Relaxed structures from a DFT study of O at the coincidence interface of Mo(110) with N-terminated WC-type TaN(0001)

They can include metastable forms and reference structures, such as a clean host or a free molecule. Learned potentials proposed many of the starting structures, and made any amorphous part.

A slab (Mo89N56OTa42), relaxed in r2SCAN with the first 43 atoms held:
188
Lattice="0 7.7175 0 -13.6428 0 0 0 0 34.03" pbc="T T F"
Ta -7.311 0.34 13.397
Ta -13.247 1.516 13.412
Ta -2.503 2.002 13.376
Ta -5.38 2.527 13.371
Ta -8.296 3.112 13.43
Ta -0.578 4.255 13.393
Ta -3.467 4.739 13.373
Ta -6.343 5.292 13.394
Ta -12.262 6.477 13.447
Ta -1.54 6.986 13.381
Ta -4.421 7.488 13.366
Ta -10.272 0.92 13.471
Ta -11.268 3.704 13.487
Ta -9.288 5.874 13.455
N -6.949 1.996 14.668
N -7.91 4.771 14.691
N -5.987 6.945 14.685
N -8.869 7.511 14.684
N -12.034 0.483 14.808
N -1.248 0.929 14.797
N -4.09 1.382 14.767
N -9.873 2.564 14.752
N -13.005 3.226 14.801
N -2.207 3.646 14.785
N -5.044 4.138 14.751
N -0.305 5.943 14.792
N -3.147 6.373 14.777
N -10.993 5.407 14.867
Mo -2.553 1.939 16.229
Mo -5.4 2.187 16.242
Mo -0.736 4.326 16.245
Mo -3.5 4.634 16.224
Mo -1.613 6.983 16.233
Mo -4.436 7.294 16.222
Mo -13.432 1.659 16.27
Mo -9.119 4.539 16.331
Mo -6.352 4.677 16.347
Mo -12.505 6.724 16.314
Mo -10.798 1.793 16.408
Mo -8.129 2.03 16.39
Mo -9.86 7.12 16.394
Mo -7.203 7.239 16.376
Mo -11.783 4.179 16.456
N -1.128 0.949 6.517
N -4.052 1.506 6.497
N -6.979 2.057 6.526
N -12.823 3.147 6.546
N -2.102 3.708 6.506
N -5.028 4.263 6.503
N -7.953 4.81 6.542
N -0.154 5.907 6.531
N -3.076 6.466 6.499
N -6.004 7.019 6.512
N -11.85 0.388 6.557
N -9.902 2.596 6.564
N -10.876 5.349 6.565
N -8.928 7.561 6.554
Ta -2.456 2.037 7.529
Ta -5.387 2.59 7.528
Ta -3.432 4.795 7.523
Ta -6.364 5.345 7.542
Ta -1.481 6.996 7.541
Ta -4.409 7.552 7.521
Ta -7.343 0.38 7.556
Ta -10.27 0.921 7.597
Ta -13.18 1.476 7.572
Ta -8.32 3.133 7.576
Ta -11.24 3.676 7.6
Ta -0.508 4.236 7.557
Ta -9.296 5.885 7.591
Ta -12.21 6.433 7.587
N -1.174 0.915 9.124
N -4.11 1.458 9.103
N -7.051 2.009 9.132
N -2.151 3.668 9.113
N -5.092 4.213 9.109
N -8.026 4.767 9.15
N -0.198 5.879 9.139
N -3.13 6.421 9.105
N -6.072 6.968 9.118
N -11.9 0.367 9.166
N -9.968 2.568 9.173
N -12.867 3.125 9.156
N -10.934 5.325 9.175
N -9 7.526 9.162
Ta -7.361 0.352 10.521
Ta -13.203 1.473 10.536
Ta -2.483 2.011 10.493
Ta -5.409 2.554 10.493
Ta -8.336 3.112 10.542
Ta -0.534 4.226 10.519
Ta -3.458 4.762 10.489
Ta -6.385 5.311 10.509
Ta -1.508 6.977 10.504
Ta -4.433 7.515 10.486
Ta -10.284 0.916 10.566
Ta -11.256 3.676 10.572
Ta -9.31 5.872 10.558
Ta -12.229 6.434 10.555
N -4.101 1.441 11.929
N -2.164 3.663 11.944
N -5.073 4.197 11.937
N -3.132 6.407 11.933
N -6.044 6.954 11.939
N -11.914 0.385 12.007
N -1.191 0.92 11.955
N -7.022 2.002 11.95
N -9.959 2.572 12.016
N -12.885 3.145 11.994
N -8.001 4.765 11.974
N -10.94 5.336 12.027
N -0.218 5.894 11.973
N -8.982 7.523 11.99
Mo -0.85 0.585 18.501
Mo -6.306 0.71 18.496
Mo -3.576 0.687 18.475
Mo -1.769 3.199 18.493
Mo -7.241 3.28 18.495
Mo -4.483 3.278 18.485
Mo -13.589 5.703 18.542
Mo -8.165 5.825 18.526
Mo -2.667 5.807 18.476
Mo -5.4 5.855 18.48
Mo -11.803 0.55 18.591
Mo -9.062 0.657 18.603
Mo -12.711 3.112 18.618
Mo -9.973 3.191 18.624
Mo -10.879 5.726 18.61
Mo -2.696 1.944 20.739
Mo -5.417 1.981 20.738
Mo -3.608 4.537 20.735
Mo -4.503 7.115 20.733
Mo -1.79 7.079 20.742
Mo -13.617 1.922 20.77
Mo -10.867 1.913 20.813
Mo -8.124 1.945 20.791
Mo -11.793 4.485 20.809
Mo -9.033 4.499 20.79
Mo -6.32 4.546 20.757
Mo -0.893 4.505 20.762
Mo -12.707 7.059 20.78
Mo -9.952 7.064 20.795
Mo -7.22 7.099 20.772
Mo -11.792 0.634 23.001
Mo -3.616 0.648 22.961
Mo -0.892 0.636 22.981
Mo -9.042 0.657 23.012
Mo -6.321 0.652 22.993
Mo -12.709 3.21 22.995
Mo -9.962 3.216 23.014
Mo -7.229 3.225 23.012
Mo -4.515 3.221 22.975
Mo -1.799 3.216 22.975
Mo -13.618 5.781 22.985
Mo -10.872 5.785 23.002
Mo -8.14 5.794 23.012
Mo -5.428 5.785 23
Mo -2.707 5.794 22.981
Mo -13.61 1.923 25.225
Mo -10.879 1.931 25.236
Mo -8.136 1.936 25.247
Mo -2.695 1.907 25.203
Mo -5.428 1.956 25.232
Mo -11.786 4.504 25.218
Mo -9.028 4.494 25.249
Mo -3.596 4.504 25.233
Mo -0.878 4.498 25.233
Mo -12.705 7.065 25.224
Mo -9.968 7.081 25.232
Mo -7.242 7.099 25.217
Mo -4.51 7.077 25.24
Mo -1.778 7.064 25.21
Mo -6.326 4.501 25.275
Mo -11.812 0.593 27.35
Mo -9.065 0.588 27.315
Mo -6.279 0.672 27.339
Mo -3.601 0.666 27.332
Mo -1.739 3.138 27.325
Mo -10.052 3.223 27.336
Mo -8.188 5.859 27.334
Mo -0.878 0.617 27.354
Mo -12.643 3.179 27.371
Mo -4.351 3.213 27.413
Mo -13.631 5.739 27.351
Mo -10.88 5.768 27.354
Mo -2.697 5.756 27.424
Mo -5.52 5.936 27.362
O -4.234 4.896 28.531

A slab (Mo89N56OTa42), relaxed in r2SCAN with the first 43 atoms held:
188
Lattice="0 7.7175 0 -13.6428 0 0 0 0 34.03" pbc="T T F"
Ta -7.311 0.34 13.397
Ta -13.247 1.516 13.412
Ta -2.503 2.002 13.376
Ta -5.38 2.527 13.371
Ta -8.296 3.112 13.43
Ta -0.578 4.255 13.393
Ta -3.467 4.739 13.373
Ta -6.343 5.292 13.394
Ta -12.262 6.477 13.447
Ta -1.54 6.986 13.381
Ta -4.421 7.488 13.366
Ta -10.272 0.92 13.471
Ta -11.268 3.704 13.487
Ta -9.288 5.874 13.455
N -6.949 1.996 14.668
N -7.91 4.771 14.691
N -5.987 6.945 14.685
N -8.869 7.511 14.684
N -12.034 0.483 14.808
N -1.248 0.929 14.797
N -4.09 1.382 14.767
N -9.873 2.564 14.752
N -13.005 3.226 14.801
N -2.207 3.646 14.785
N -5.044 4.138 14.751
N -0.305 5.943 14.792
N -3.147 6.373 14.777
N -10.993 5.407 14.867
Mo -2.553 1.939 16.229
Mo -5.4 2.187 16.242
Mo -0.736 4.326 16.245
Mo -3.5 4.634 16.224
Mo -1.613 6.983 16.233
Mo -4.436 7.294 16.222
Mo -13.432 1.659 16.27
Mo -9.119 4.539 16.331
Mo -6.352 4.677 16.347
Mo -12.505 6.724 16.314
Mo -10.798 1.793 16.408
Mo -8.129 2.03 16.39
Mo -9.86 7.12 16.394
Mo -7.203 7.239 16.376
Mo -11.783 4.179 16.456
N -1.14 0.952 6.517
N -4.064 1.507 6.498
N -6.992 2.056 6.526
N -12.835 3.15 6.547
N -2.114 3.711 6.507
N -5.04 4.264 6.504
N -7.966 4.809 6.543
N -0.166 5.91 6.531
N -3.089 6.468 6.5
N -6.016 7.019 6.512
N -11.862 0.39 6.557
N -9.914 2.596 6.564
N -10.888 5.35 6.565
N -8.94 7.561 6.555
Ta -2.46 2.038 7.53
Ta -5.39 2.59 7.529
Ta -3.436 4.795 7.524
Ta -6.368 5.345 7.542
Ta -1.485 6.996 7.541
Ta -4.413 7.552 7.522
Ta -7.346 0.38 7.556
Ta -10.273 0.921 7.597
Ta -13.183 1.476 7.572
Ta -8.323 3.133 7.576
Ta -11.243 3.676 7.599
Ta -0.511 4.237 7.557
Ta -9.299 5.885 7.591
Ta -12.213 6.434 7.588
N -1.173 0.915 9.124
N -4.109 1.458 9.104
N -7.049 2.01 9.132
N -2.15 3.668 9.114
N -5.09 4.213 9.109
N -8.025 4.768 9.15
N -0.197 5.879 9.14
N -3.129 6.421 9.106
N -6.07 6.968 9.118
N -11.899 0.367 9.166
N -9.967 2.568 9.173
N -12.866 3.125 9.156
N -10.934 5.325 9.175
N -8.998 7.526 9.162
Ta -7.361 0.352 10.521
Ta -13.203 1.473 10.536
Ta -2.483 2.011 10.494
Ta -5.409 2.554 10.494
Ta -8.336 3.113 10.542
Ta -0.533 4.226 10.519
Ta -3.458 4.762 10.489
Ta -6.385 5.311 10.509
Ta -1.508 6.977 10.504
Ta -4.433 7.515 10.487
Ta -10.284 0.916 10.566
Ta -11.256 3.676 10.572
Ta -9.31 5.872 10.558
Ta -12.229 6.434 10.555
N -4.101 1.441 11.929
N -2.164 3.663 11.944
N -5.073 4.197 11.937
N -3.132 6.407 11.933
N -6.044 6.954 11.939
N -11.914 0.386 12.007
N -1.191 0.92 11.956
N -7.022 2.002 11.95
N -9.959 2.572 12.016
N -12.885 3.145 11.994
N -8.001 4.765 11.974
N -10.94 5.336 12.027
N -0.217 5.893 11.973
N -8.982 7.523 11.99
Mo -0.847 0.583 18.501
Mo -6.3 0.71 18.499
Mo -3.575 0.69 18.473
Mo -1.766 3.197 18.495
Mo -7.238 3.28 18.496
Mo -4.482 3.279 18.483
Mo -13.589 5.704 18.541
Mo -8.163 5.827 18.526
Mo -2.666 5.806 18.479
Mo -5.395 5.855 18.481
Mo -11.798 0.552 18.594
Mo -9.057 0.66 18.604
Mo -12.71 3.114 18.617
Mo -9.97 3.193 18.621
Mo -10.876 5.728 18.607
Mo -2.691 1.948 20.735
Mo -5.41 1.977 20.747
Mo -3.602 4.536 20.731
Mo -4.5 7.115 20.747
Mo -1.791 7.087 20.744
Mo -13.612 1.92 20.769
Mo -10.864 1.918 20.807
Mo -8.12 1.941 20.784
Mo -11.788 4.488 20.804
Mo -9.026 4.5 20.796
Mo -6.309 4.547 20.756
Mo -0.888 4.508 20.763
Mo -12.701 7.06 20.781
Mo -9.944 7.069 20.8
Mo -7.209 7.099 20.765
Mo -11.784 0.64 22.996
Mo -9.034 0.647 23.002
Mo -3.613 0.641 22.993
Mo -0.883 0.64 22.983
Mo -6.321 0.651 23.004
Mo -12.7 3.214 22.992
Mo -9.954 3.219 23.008
Mo -7.216 3.233 23.016
Mo -4.505 3.223 22.982
Mo -1.796 3.214 22.967
Mo -13.611 5.784 22.982
Mo -10.87 5.789 23
Mo -8.128 5.797 23.009
Mo -5.417 5.798 22.991
Mo -2.702 5.785 22.986
Mo -13.602 1.93 25.211
Mo -10.875 1.933 25.228
Mo -8.148 1.947 25.23
Mo -2.683 1.931 25.23
Mo -11.782 4.511 25.232
Mo -9.048 4.522 25.234
Mo -3.625 4.53 25.235
Mo -0.875 4.491 25.209
Mo -12.694 7.068 25.23
Mo -9.957 7.09 25.223
Mo -1.771 7.061 25.206
Mo -5.41 1.941 25.251
Mo -6.3 4.522 25.258
Mo -7.211 7.075 25.252
Mo -4.513 7.081 25.268
Mo -3.479 0.605 27.347
Mo -0.835 0.661 27.347
Mo -7.324 3.225 27.303
Mo -1.765 3.21 27.327
Mo -8.215 5.827 27.349
Mo -2.614 5.766 27.331
Mo -11.783 0.626 27.351
Mo -9.065 0.631 27.363
Mo -6.389 0.763 27.403
Mo -12.697 3.248 27.354
Mo -9.997 3.203 27.361
Mo -4.508 3.153 27.394
Mo -13.636 5.792 27.353
Mo -10.837 5.789 27.36
O -4.859 1.436 28.539

A slab (Mo89N56OTa42), relaxed in r2SCAN with the first 43 atoms held:
188
Lattice="0 7.7175 0 -13.6428 0 0 0 0 34.03" pbc="T T F"
Ta -7.311 0.34 13.397
Ta -13.247 1.516 13.412
Ta -2.503 2.002 13.376
Ta -5.38 2.527 13.371
Ta -8.296 3.112 13.43
Ta -0.578 4.255 13.393
Ta -3.467 4.739 13.373
Ta -6.343 5.292 13.394
Ta -12.262 6.477 13.447
Ta -1.54 6.986 13.381
Ta -4.421 7.488 13.366
Ta -10.272 0.92 13.471
Ta -11.268 3.704 13.487
Ta -9.288 5.874 13.455
N -6.949 1.996 14.668
N -7.91 4.771 14.691
N -5.987 6.945 14.685
N -8.869 7.511 14.684
N -12.034 0.483 14.808
N -1.248 0.929 14.797
N -4.09 1.382 14.767
N -9.873 2.564 14.752
N -13.005 3.226 14.801
N -2.207 3.646 14.785
N -5.044 4.138 14.751
N -0.305 5.943 14.792
N -3.147 6.373 14.777
N -10.993 5.407 14.867
Mo -2.553 1.939 16.229
Mo -5.4 2.187 16.242
Mo -0.736 4.326 16.245
Mo -3.5 4.634 16.224
Mo -1.613 6.983 16.233
Mo -4.436 7.294 16.222
Mo -13.432 1.659 16.27
Mo -9.119 4.539 16.331
Mo -6.352 4.677 16.347
Mo -12.505 6.724 16.314
Mo -10.798 1.793 16.408
Mo -8.129 2.03 16.39
Mo -9.86 7.12 16.394
Mo -7.203 7.239 16.376
Mo -11.783 4.179 16.456
O -6.281 2.306 5.405
N -6.982 2.057 6.43
N -1.139 0.931 6.517
N -4.015 1.464 6.493
N -12.825 3.14 6.55
N -2.087 3.716 6.506
N -5.028 4.344 6.508
N -7.944 4.772 6.537
N -0.162 5.902 6.53
N -3.074 6.462 6.493
N -6.001 7.052 6.496
N -11.883 0.376 6.558
N -9.898 2.569 6.561
N -10.896 5.354 6.572
N -8.938 7.576 6.553
Ta -2.456 2.066 7.536
Ta -5.343 2.613 7.523
Ta -3.431 4.78 7.534
Ta -6.395 5.365 7.538
Ta -1.482 6.997 7.527
Ta -4.416 7.549 7.483
Ta -7.372 0.329 7.61
Ta -10.278 0.908 7.584
Ta -13.185 1.484 7.572
Ta -8.368 3.147 7.631
Ta -11.218 3.674 7.601
Ta -0.493 4.237 7.556
Ta -9.278 5.862 7.594
Ta -12.204 6.427 7.589
N -1.17 0.919 9.118
N -4.113 1.48 9.094
N -7.044 2.013 9.082
N -2.157 3.666 9.12
N -5.08 4.197 9.105
N -0.193 5.876 9.137
N -3.13 6.422 9.097
N -6.086 6.96 9.127
N -11.895 0.366 9.165
N -9.968 2.576 9.179
N -12.865 3.125 9.157
N -8.037 4.771 9.167
N -10.933 5.323 9.183
N -8.993 7.519 9.164
Ta -7.358 0.354 10.523
Ta -13.202 1.472 10.536
Ta -2.484 2.011 10.495
Ta -5.41 2.553 10.489
Ta -8.333 3.112 10.546
Ta -0.535 4.226 10.519
Ta -3.458 4.763 10.491
Ta -6.385 5.308 10.509
Ta -1.509 6.978 10.5
Ta -4.436 7.517 10.477
Ta -10.282 0.916 10.565
Ta -11.257 3.676 10.575
Ta -9.312 5.872 10.563
Ta -12.229 6.433 10.556
N -4.103 1.441 11.926
N -2.165 3.663 11.943
N -5.073 4.195 11.937
N -3.133 6.41 11.93
N -6.043 6.954 11.937
N -11.913 0.386 12.006
N -1.191 0.918 11.955
N -7.02 2.003 11.951
N -9.958 2.572 12.016
N -12.887 3.145 11.994
N -8 4.765 11.975
N -10.941 5.335 12.028
N -0.219 5.894 11.972
N -8.981 7.525 11.991
Mo -0.848 0.585 18.5
Mo -6.306 0.711 18.495
Mo -3.576 0.686 18.474
Mo -1.767 3.198 18.495
Mo -7.241 3.282 18.494
Mo -4.484 3.279 18.48
Mo -13.591 5.702 18.544
Mo -8.166 5.827 18.525
Mo -2.666 5.804 18.477
Mo -5.401 5.854 18.477
Mo -11.804 0.55 18.596
Mo -9.062 0.66 18.605
Mo -12.707 3.112 18.619
Mo -9.974 3.194 18.625
Mo -10.879 5.728 18.612
Mo -5.418 1.98 20.74
Mo -2.69 1.952 20.735
Mo -3.603 4.539 20.729
Mo -4.502 7.119 20.733
Mo -1.788 7.084 20.745
Mo -13.619 1.922 20.777
Mo -10.87 1.916 20.818
Mo -8.13 1.939 20.788
Mo -11.799 4.485 20.81
Mo -9.037 4.498 20.796
Mo -6.319 4.545 20.76
Mo -0.883 4.508 20.762
Mo -12.703 7.061 20.787
Mo -9.955 7.061 20.802
Mo -7.218 7.098 20.769
Mo -11.795 0.639 23.009
Mo -3.607 0.644 22.955
Mo -0.883 0.644 22.985
Mo -9.047 0.654 23.004
Mo -6.324 0.652 22.98
Mo -12.704 3.213 23.008
Mo -9.968 3.22 23.009
Mo -7.223 3.239 23.009
Mo -4.51 3.216 22.973
Mo -1.802 3.219 22.983
Mo -13.622 5.788 22.999
Mo -10.871 5.79 23.018
Mo -8.141 5.804 23.014
Mo -5.429 5.784 22.981
Mo -2.697 5.791 22.965
Mo -13.614 1.935 25.245
Mo -8.151 1.92 25.18
Mo -5.44 1.948 25.215
Mo -2.695 1.951 25.2
Mo -11.791 4.5 25.249
Mo -3.628 4.536 25.223
Mo -0.881 4.511 25.235
Mo -9.968 7.058 25.229
Mo -7.202 7.064 25.232
Mo -4.499 7.088 25.156
Mo -1.8 7.102 25.241
Mo -10.868 1.906 25.264
Mo -9.031 4.476 25.252
Mo -6.32 4.505 25.267
Mo -12.705 7.074 25.251
Mo -3.687 0.708 27.342
Mo -9.959 3.149 27.327
Mo -1.816 3.232 27.341
Mo -4.414 3.288 27.316
Mo -8.25 5.701 27.334
Mo -2.721 5.854 27.312
Mo -11.788 0.613 27.364
Mo -8.98 0.561 27.358
Mo -0.894 0.676 27.356
Mo -12.676 3.233 27.362
Mo -10.866 5.772 27.354
Mo -0.007 5.777 27.357
Mo -6.756 1.776 27.521
Mo -5.884 7.173 27.525

A slab (Mo89N56OTa42), relaxed in r2SCAN with the first 43 atoms held:
188
Lattice="0 7.7175 0 -13.6428 0 0 0 0 34.03" pbc="T T F"
Ta -7.311 0.34 13.397
Ta -13.247 1.516 13.412
Ta -2.503 2.002 13.376
Ta -5.38 2.527 13.371
Ta -8.296 3.112 13.43
Ta -0.578 4.255 13.393
Ta -3.467 4.739 13.373
Ta -6.343 5.292 13.394
Ta -12.262 6.477 13.447
Ta -1.54 6.986 13.381
Ta -4.421 7.488 13.366
Ta -10.272 0.92 13.471
Ta -11.268 3.704 13.487
Ta -9.288 5.874 13.455
N -6.949 1.996 14.668
N -7.91 4.771 14.691
N -5.987 6.945 14.685
N -8.869 7.511 14.684
N -12.034 0.483 14.808
N -1.248 0.929 14.797
N -4.09 1.382 14.767
N -9.873 2.564 14.752
N -13.005 3.226 14.801
N -2.207 3.646 14.785
N -5.044 4.138 14.751
N -0.305 5.943 14.792
N -3.147 6.373 14.777
N -10.993 5.407 14.867
Mo -2.553 1.939 16.229
Mo -5.4 2.187 16.242
Mo -0.736 4.326 16.245
Mo -3.5 4.634 16.224
Mo -1.613 6.983 16.233
Mo -4.436 7.294 16.222
Mo -13.432 1.659 16.27
Mo -9.119 4.539 16.331
Mo -6.352 4.677 16.347
Mo -12.505 6.724 16.314
Mo -10.798 1.793 16.408
Mo -8.129 2.03 16.39
Mo -9.86 7.12 16.394
Mo -7.203 7.239 16.376
Mo -11.783 4.179 16.456
N -1.134 0.95 6.516
N -4.059 1.506 6.497
N -6.986 2.057 6.525
N -12.829 3.149 6.546
N -2.109 3.709 6.506
N -5.035 4.264 6.503
N -7.961 4.81 6.542
N -0.161 5.908 6.53
N -3.084 6.467 6.499
N -6.011 7.019 6.511
N -11.856 0.389 6.556
N -9.908 2.597 6.563
N -10.883 5.35 6.564
N -8.935 7.562 6.554
Ta -2.457 2.038 7.529
Ta -5.388 2.59 7.527
Ta -3.433 4.795 7.523
Ta -6.366 5.345 7.541
Ta -1.483 6.996 7.54
Ta -4.41 7.552 7.521
Ta -7.344 0.381 7.556
Ta -10.271 0.921 7.596
Ta -13.181 1.476 7.571
Ta -8.321 3.134 7.575
Ta -11.241 3.676 7.599
Ta -0.509 4.237 7.556
Ta -9.297 5.886 7.59
Ta -12.211 6.434 7.587
N -1.173 0.915 9.124
N -4.109 1.458 9.103
N -7.049 2.009 9.131
N -2.15 3.669 9.113
N -5.09 4.213 9.109
N -8.025 4.767 9.149
N -0.197 5.879 9.139
N -3.128 6.421 9.105
N -6.071 6.968 9.117
N -11.899 0.367 9.166
N -9.967 2.568 9.173
N -12.866 3.125 9.156
N -10.933 5.325 9.174
N -8.998 7.526 9.162
Ta -7.361 0.352 10.521
Ta -13.202 1.473 10.535
Ta -2.483 2.011 10.493
Ta -5.409 2.554 10.493
Ta -8.336 3.112 10.542
Ta -0.533 4.226 10.519
Ta -3.458 4.762 10.489
Ta -6.385 5.311 10.508
Ta -1.508 6.977 10.503
Ta -4.433 7.515 10.486
Ta -10.284 0.916 10.566
Ta -11.256 3.676 10.571
Ta -9.31 5.872 10.558
Ta -12.229 6.434 10.555
N -4.101 1.441 11.929
N -2.164 3.663 11.943
N -5.073 4.197 11.937
N -3.132 6.407 11.933
N -6.044 6.954 11.939
N -11.914 0.385 12.007
N -1.191 0.92 11.956
N -7.022 2.002 11.95
N -9.959 2.572 12.016
N -12.885 3.145 11.994
N -8.001 4.765 11.973
N -10.94 5.336 12.027
N -0.217 5.893 11.973
N -8.982 7.523 11.99
Mo -0.845 0.586 18.501
Mo -6.303 0.714 18.497
Mo -3.577 0.691 18.474
Mo -1.766 3.199 18.495
Mo -7.242 3.283 18.497
Mo -4.484 3.281 18.481
Mo -13.59 5.704 18.542
Mo -8.166 5.829 18.529
Mo -2.666 5.809 18.477
Mo -5.398 5.856 18.48
Mo -11.8 0.552 18.597
Mo -9.06 0.662 18.609
Mo -12.707 3.115 18.619
Mo -9.972 3.195 18.623
Mo -10.877 5.73 18.61
Mo -2.691 1.95 20.73
Mo -5.417 1.98 20.745
Mo -3.606 4.536 20.729
Mo -4.506 7.119 20.739
Mo -1.793 7.088 20.745
Mo -13.615 1.924 20.771
Mo -10.864 1.923 20.818
Mo -8.124 1.942 20.789
Mo -11.792 4.49 20.809
Mo -9.031 4.504 20.802
Mo -6.317 4.55 20.755
Mo -0.886 4.51 20.76
Mo -12.701 7.064 20.788
Mo -9.947 7.071 20.806
Mo -7.215 7.102 20.767
Mo -11.793 0.644 23
Mo -9.04 0.645 23.015
Mo -6.328 0.654 23.01
Mo -3.617 0.65 22.977
Mo -0.885 0.651 22.986
Mo -12.701 3.221 22.998
Mo -9.957 3.215 23.023
Mo -7.223 3.237 23.019
Mo -4.508 3.228 22.963
Mo -1.799 3.225 22.97
Mo -13.616 5.794 22.988
Mo -10.867 5.792 23.018
Mo -8.139 5.797 23.01
Mo -5.423 5.795 22.992
Mo -2.698 5.799 22.967
Mo -13.61 1.943 25.223
Mo -10.882 1.927 25.25
Mo -2.694 1.939 25.208
Mo -5.417 1.951 25.247
Mo -11.796 4.52 25.243
Mo -6.321 4.524 25.249
Mo -3.626 4.527 25.223
Mo -0.878 4.511 25.207
Mo -12.703 7.084 25.234
Mo -9.982 7.096 25.229
Mo -4.496 7.064 25.219
Mo -1.789 7.086 25.22
Mo -8.146 1.936 25.27
Mo -9.052 4.515 25.262
Mo -7.212 7.064 25.271
Mo -6.213 0.633 27.321
Mo -3.585 0.712 27.31
Mo -0.86 0.699 27.347
Mo -4.467 3.221 27.306
Mo -1.784 3.249 27.342
Mo -8.232 5.723 27.303
Mo -2.629 5.795 27.331
Mo -11.775 0.623 27.374
Mo -7.292 3.149 27.375
Mo -10.094 3.241 27.358
Mo -12.724 3.269 27.371
Mo -10.877 5.818 27.373
Mo -0.022 5.827 27.359
Mo -9.076 0.674 27.461
O -7.605 1.487 28.557
